Relaxed structures from a DFT study of an adatom of Au on free-standing monolayer 2H-MoTe2

They can include metastable forms and reference structures, such as a clean host or a free molecule. Learned potentials proposed many of the starting structures, and made any amorphous part.

A slab (AuMo36Te72, net moment 1 μB), relaxed in rev-vdW-DF2:
109
Lattice="21.2289 0 0 -10.6145 18.3848 0 0 0 20" pbc="T T F"
Te 7.075 2.042 7.15
Te 10.615 2.042 7.145
Te 14.155 2.042 7.149
Te 5.306 5.11 7.149
Te 8.845 5.108 7.145
Te 12.385 5.108 7.145
Te 7.072 8.17 7.148
Te 10.615 8.173 7.149
Te 14.157 8.171 7.149
Te 8.84 11.232 7.148
Te 12.39 11.233 7.149
Te -5.3 17.36 7.149
Te -1.766 17.36 7.148
Te 1.767 17.36 7.148
Te 5.302 17.36 7.148
Te 0 2.031 7.172
Te 3.539 2.049 7.151
Te 17.692 2.05 7.15
Te -1.766 5.1 7.164
Te 1.767 5.1 7.164
Te 15.924 5.111 7.15
Te -3.536 8.172 7.158
Te 0 8.168 7.16
Te 3.536 8.17 7.157
Te -5.31 11.24 7.162
Te -1.77 11.235 7.159
Te 1.769 11.234 7.158
Te 5.31 11.239 7.161
Te -7.086 14.305 7.171
Te -3.544 14.3 7.163
Te 0 14.297 7.156
Te 3.544 14.3 7.16
Te 7.087 14.305 7.169
Te 10.615 14.301 7.181
Te -8.846 17.363 7.185
Te 8.848 17.363 7.183
Mo 0 -0.001 9
Mo 3.566 0.014 8.956
Mo 10.615 0 8.958
Mo 17.665 0.015 8.956
Mo 1.769 3.056 8.976
Mo 5.308 3.07 8.96
Mo 8.848 3.065 8.955
Mo 12.383 3.066 8.954
Mo 15.922 3.07 8.96
Mo 19.46 3.056 8.976
Mo -3.54 6.128 8.966
Mo 0 6.127 8.972
Mo 3.541 6.127 8.966
Mo 7.076 6.128 8.958
Mo 10.615 6.127 8.954
Mo 14.153 6.129 8.959
Mo -5.308 9.191 8.966
Mo -1.768 9.192 8.969
Mo 1.768 9.192 8.968
Mo 5.308 9.19 8.964
Mo 8.84 9.189 8.958
Mo 12.388 9.19 8.959
Mo 10.614 12.228 8.955
Mo -3.538 12.256 8.97
Mo 0 12.256 8.968
Mo 3.538 12.256 8.968
Mo 7.082 12.259 8.972
Mo 14.147 12.26 8.974
Mo -8.846 15.32 8.998
Mo -5.313 15.325 8.975
Mo -1.768 15.323 8.965
Mo 1.769 15.323 8.964
Mo 5.313 15.324 8.972
Mo 8.846 15.32 8.997
Mo -3.531 18.381 8.96
Mo 3.533 18.382 8.958
Te 0 2.05 10.8
Te 3.551 2.049 10.779
Te 7.082 2.045 10.765
Te 10.615 2.045 10.765
Te 14.149 2.045 10.765
Te 17.679 2.048 10.779
Te -1.772 5.107 10.779
Te 1.773 5.106 10.779
Te 5.313 5.108 10.773
Te 8.848 5.106 10.765
Te 12.382 5.106 10.766
Te 15.917 5.109 10.773
Te -3.539 8.17 10.777
Te 0 8.171 10.78
Te 3.54 8.17 10.775
Te 7.077 8.167 10.772
Te 10.614 8.167 10.764
Te 14.152 8.167 10.773
Te -5.308 11.233 10.778
Te -1.768 11.235 10.779
Te 1.769 11.235 10.779
Te 5.308 11.232 10.776
Te 8.845 11.223 10.776
Te 12.383 11.223 10.777
Te -7.069 14.295 10.798
Te -3.536 14.302 10.777
Te 0.001 14.3 10.775
Te 3.537 14.301 10.776
Te 7.069 14.295 10.795
Te 10.614 14.282 10.793
Te -8.829 17.372 10.793
Te -5.294 17.37 10.779
Te -1.764 17.366 10.772
Te 1.766 17.366 10.772
Te 5.296 17.369 10.777
Te 8.83 17.371 10.792
Au 10.616 16.341 12.855

A slab (AuMo36Te72, charge -1), relaxed in rev-vdW-DF2:
109
Lattice="21.2289 0 0 -10.6145 18.3848 0 0 0 20" pbc="T T F"
Te 0 2.017 7.128
Te 3.531 2.047 7.088
Te 7.071 2.04 7.088
Te 10.614 2.039 7.085
Te 14.158 2.04 7.088
Te 17.698 2.047 7.088
Te -1.763 5.1 7.106
Te 1.763 5.1 7.106
Te 5.301 5.11 7.09
Te 8.842 5.108 7.085
Te 12.387 5.108 7.085
Te 15.928 5.111 7.089
Te -3.534 8.173 7.1
Te 0 8.171 7.103
Te 3.534 8.173 7.1
Te 7.07 8.174 7.09
Te 10.614 8.177 7.088
Te 14.159 8.174 7.09
Te -5.31 11.244 7.105
Te -1.769 11.235 7.104
Te 1.769 11.235 7.104
Te 5.31 11.244 7.105
Te 8.837 11.239 7.088
Te 12.391 11.239 7.088
Te -7.099 14.312 7.129
Te -3.547 14.297 7.106
Te 0 14.294 7.099
Te 3.547 14.297 7.106
Te 7.099 14.312 7.129
Te 10.615 14.317 7.131
Te -8.861 17.354 7.132
Te -5.307 17.354 7.088
Te -1.769 17.356 7.09
Te 1.768 17.356 7.09
Te 5.307 17.354 7.087
Te 8.861 17.354 7.132
Mo 3.555 0.008 8.883
Mo 17.674 0.009 8.883
Mo 1.772 3.061 8.917
Mo 5.304 3.069 8.896
Mo 8.846 3.064 8.892
Mo 12.383 3.064 8.892
Mo 15.925 3.069 8.896
Mo 19.457 3.061 8.917
Mo -3.537 6.129 8.906
Mo 0 6.132 8.914
Mo 3.537 6.129 8.906
Mo 7.074 6.129 8.897
Mo 10.614 6.128 8.892
Mo 14.155 6.129 8.897
Mo -5.305 9.193 8.906
Mo -1.767 9.193 8.912
Mo 1.767 9.193 8.912
Mo 5.305 9.193 8.906
Mo 8.841 9.193 8.896
Mo 12.388 9.192 8.896
Mo 10.614 12.238 8.883
Mo -3.536 12.254 8.914
Mo 0 12.255 8.912
Mo 3.536 12.255 8.914
Mo 7.08 12.254 8.917
Mo 14.149 12.255 8.917
Mo -5.308 15.326 8.917
Mo -1.768 15.318 8.906
Mo 1.768 15.318 8.906
Mo 5.308 15.326 8.917
Mo -3.536 18.379 8.896
Mo 0 18.383 8.897
Mo 3.537 18.379 8.896
Mo 8.861 15.328 8.966
Mo 12.368 15.329 8.966
Mo 10.615 18.369 8.966
Te 3.547 2.037 10.715
Te 7.076 2.043 10.7
Te 10.615 2.044 10.702
Te 14.153 2.043 10.699
Te 17.682 2.037 10.715
Te 0 2.051 10.745
Te -1.771 5.106 10.72
Te 1.771 5.106 10.72
Te 5.309 5.105 10.71
Te 8.847 5.106 10.702
Te 12.382 5.106 10.701
Te 15.92 5.105 10.709
Te -3.54 8.17 10.716
Te 0 8.172 10.724
Te 3.54 8.17 10.717
Te 7.079 8.17 10.709
Te 10.615 8.171 10.7
Te 14.15 8.17 10.709
Te -5.309 11.233 10.721
Te -1.768 11.234 10.724
Te 1.768 11.234 10.723
Te 5.309 11.233 10.721
Te 8.854 11.23 10.715
Te 12.374 11.23 10.715
Te -7.069 14.295 10.744
Te -3.538 14.301 10.72
Te 0 14.301 10.717
Te 3.538 14.302 10.72
Te 7.069 14.295 10.744
Te -5.308 17.373 10.716
Te -1.769 17.366 10.709
Te 1.77 17.366 10.709
Te 5.308 17.373 10.716
Te 10.614 14.278 10.78
Te -8.827 17.374 10.78
Te 8.827 17.374 10.779
Au 10.614 16.342 12.915
